Relaxed surfaces of KNbO3 (R3m)

Miller indices refer to the conventional cell with roughly a = 5.7 Å, c = 7.0 Å. A slab's termination, or an adsorbate's site, needn't be the most stable one. Unless it was free, the lattice is the bulk crystal's, which may come from another functional.

A (10-11) slab (4 K, 4 Nb and 12 O atoms), relaxed in r2SCAN+rVV10 with the first 10 atoms held:
20
Lattice="4.0068 0 0 -0.0088 4.0068 0 0 0 29.6416" pbc="T T F"
O 0.055 1.952 11.787
O 2.046 3.948 11.787
Nb 1.946 2.056 11.891
K 3.996 0.011 13.848
O 2.046 1.956 13.783
O 0.046 1.961 15.794
O 2.038 3.956 15.794
Nb 1.937 2.065 15.898
O 2.038 1.965 17.789
K 3.988 0.019 17.855
O 0.096 1.911 7.602
O 2.087 3.907 7.602
Nb 1.998 2.005 7.855
O 2.046 1.956 9.668
K 0.002 3.996 9.798
O 0.024 1.975 19.856
O 2.023 3.979 19.856
Nb 1.978 2.025 20.046
O 2.018 1.985 21.858
K 4 0.007 21.977

A (11-20) slab (6 K, 6 Nb and 18 O atoms), relaxed in r2SCAN+rVV10:
30
Lattice="4.0068 0 0 0.0175 5.6727 0 0 0 32.5303" pbc="T T F"
O 1.959 4.066 7.924
K 3.984 5.607 8.829
O 3.961 2.599 9.217
Nb 1.983 2.962 9.303
O 1.95 1.125 10.425
O 1.966 4.09 10.742
Nb 2.054 0.108 11.996
O 3.963 5.611 12.03
K 4.003 2.858 12.069
O 1.954 1.429 13.346
O 1.962 4.244 13.488
K 4.005 0.049 14.835
O 3.952 2.783 14.855
Nb 2.05 2.957 14.857
O 1.952 1.341 16.233
O 1.961 4.177 16.297
Nb 2.041 0.121 17.673
K 4.014 2.885 17.695
O 3.961 5.62 17.675
O 1.953 1.407 19.042
O 1.963 4.265 19.185
K 3.994 0.022 20.461
O 3.954 2.775 20.5
Nb 2.063 2.945 20.535
O 1.957 1.254 21.788
O 1.958 3.962 22.105
Nb 1.975 0.125 23.227
O 3.97 5.436 23.313
K 3.975 2.77 23.701
O 1.951 1.229 24.606
